Relaxed structures from a DFT study of a free-standing (010) film of 6 cation layers cut from monoclinic (P21/c) Hf0.5Zr0.5O2; Hf and Zr in alternate planes, at +1.5% biaxial strain, bare

They can include metastable forms, forms that only their symmetry keeps from distorting, and reference structures, such as a clean host or a free molecule. Many lattices were held, and may come from another functional. Learned potentials proposed many of the starting structures, and made any amorphous part.

A bulk crystal (Hf0.5Zr0.5O2), relaxed in r2SCAN+rVV10 with the lattice of the film's plane held:
{"group": "P2_1", "cell": {"a": 5.184, "b": 5.143, "c": 5.348, "beta": 99.2}, "sites": [["Hf", "2a", 0.2754, 0.5414, 0.4587], ["O", "2a", 0.0627, 0.8208, 0.6024], ["O", "2a", 0.0678, 0.6745, 0.1045], ["O", "2a", 0.4502, 0.2576, 0.7242], ["O", "2a", 0.4513, 0.2458, 0.2286], ["Zr", "2a", 0.2747, 0.9599, 0.9586]]}

A film (6 Hf, 24 O and 6 Zr atoms), relaxed in r2SCAN+rVV10:
36
Lattice="5.1839 0 0 0.8545 5.2788 0 0 0 28.6" pbc="T T F"
O 5.571 2.615 6.995
O 3.434 5.273 7.004
Zr 1.496 1.32 8.001
Hf 4.502 3.937 8.057
O 2.985 2.64 8.819
O 6.031 5.257 8.793
O 5.576 2.729 9.591
O 3.498 5.218 9.586
Zr 4.081 1.262 10.407
Hf 1.878 4.001 10.381
O 0.615 0.577 11.3
O 3.203 2.813 11.513
O 3.224 0.288 12.074
O 0.821 3.414 12.057
Zr 1.704 1.625 12.811
Hf 4.387 3.882 13.237
O 5.13 1.917 13.874
O 2.746 2.867 14.207
O 2.319 0.201 14.406
O 5.577 4.536 14.709
Zr 3.957 1.243 15.368
Hf 2.133 4.253 15.789
O 0.426 0.775 16.51
O 3.608 2.906 16.57
O 2.777 0.137 17.094
O 1 3.251 17.273
Zr 1.447 1.386 18.192
Hf 4.492 3.914 18.219
O 5.151 0.086 19
O 3.036 2.638 19.037
O 5.58 2.677 19.8
O 3.421 5.259 19.787
Hf 1.918 3.976 20.541
Zr 4.064 1.318 20.605
O 2.964 2.66 21.605
O 6.029 5.273 21.601

A film (6 Hf, 24 O and 6 Zr atoms), relaxed in r2SCAN+rVV10:
36
Lattice="5.1839 0 0 0.8545 5.2788 0 0 0 28.7" pbc="T T F"
O 5.571 2.549 6.988
O 3.433 5.206 6.997
Zr 1.495 1.253 7.994
Hf 4.502 3.871 8.05
O 2.984 2.574 8.809
O 0.847 5.191 8.785
O 5.575 2.663 9.584
O 3.5 5.153 9.582
Zr 4.082 1.199 10.402
Hf 1.876 3.937 10.372
O 0.616 0.511 11.293
O 3.21 2.757 11.497
O 3.225 0.234 12.077
O 0.825 3.347 12.052
Zr 1.697 1.558 12.817
Hf 4.368 3.806 13.207
O 5.124 1.836 13.867
O 2.774 2.816 14.178
O 2.278 0.112 14.403
O 5.527 4.422 14.735
Zr 3.939 1.117 15.347
Hf 2.08 4.152 15.804
O 0.414 0.738 16.513
O 3.008 2.416 16.622
O 3.575 5.151 17.095
O 0.767 3.299 17.28
Zr 1.644 1.566 18.034
Hf 4.668 4.204 18.517
O 0.114 0.282 19.083
O 3.143 2.931 19.123
O 2.706 0.281 19.868
O 0.543 2.925 19.953
Hf 2.064 4.229 20.643
Zr 4.219 1.599 20.704
O 0.114 0.25 21.69
O 3.145 2.945 21.712
